Crystal record: RbIrPoO6 (P312)

The starting structure is a guess, made by putting other elements into another crystal's structure, with its cell estimated from like compounds, by learned potentials and a fit to DFT's volumes.

The geometry is from r2SCAN (our DFT code, 600 eV cutoff) under symmetry constraints. Single-point runs followed with mBEEF (VASP). Values from the hybrid HSE06 (our DFT code) and PBEsol (our DFT code) follow a separate relaxation.

Computing times, on virtual CPUs of a shared AMD EPYC server
Method | k-points | One run
r2SCAN (our DFT code) | 6×6×5 | 69 s on 2 CPUs
r2SCAN (VASP) | 6×6×5 | not given
PBEsol (our DFT code) | 6×6×5 | 94 s on 1 CPU
mBEEF (VASP) | 6×6×5 | not given
r2SCAN+rVV10 (VASP) | 6×6×5 | not given
HSE06 (our DFT code) | 6×6×5 | 85 s on 12 CPUs
One run is the wall time to compute the 9-atom cell from scratch, at fixed geometry with those k-points, plus any analysis of its bands, orbitals and charges, which differs between methods.

Spin-orbit coupling is left out of the properties listed below, though the crystal holds Ir. Spin-orbit coupling splits the 6p bands of Po by 2 eV or more, so the gaps, masses and densities of states of a method without it are rough. mBEEF is a meta-GGA that was fitted to molecules, solids and adsorption together. mBEEF typically makes a semiconductor's gap 0.5 eV too narrow. Bulk RbIrPoO6 was computed with parallel spins. At its relaxed geometry under PBEsol, the lower of two antiparallel starts ends within 15 meV per magnetic atom, so the true order is left open.

The crystal is trigonal, P312 (No. 149), with a = 5.429 Å, c = 6.293 Å. Its sites are O 6l (0.0286, 0.6397, 0.326); Rb 1a (0, 0, 0); Ir 1d (1/3, 2/3, 1/2); Po 1f (2/3, 1/3, 1/2). Rb has 6 O at 2.89 Å; Po has 6 O at 2.14 Å; Ir has 6 O at 1.93 Å.

At 0 K, PBEsol finds no imaginary vibration at the zone centre.

Property | r2SCAN | HSE06 | PBEsol | mBEEF
Band gap (eV) | 0.41 | 0.52 | 0.12 | 0.30
Formation energy (eV/atom) | −0.997 | −0.795 | −0.979 | n/a
Spin moment per atom (μB) | 0.22 | 0.22 | 0.22 | 0.22
Volume per atom (Å³) | 17.85 | 17.79 | 17.80 | n/a
Bulk modulus (GPa) | n/a | n/a | 44 | n/a
Shear modulus (GPa) | n/a | n/a | 19 | n/a
Debye temperature from elasticity (K) | n/a | n/a | 225 | n/a

In r2SCAN the valence edge is mainly O p; the conduction edge is mainly Ir d and O p.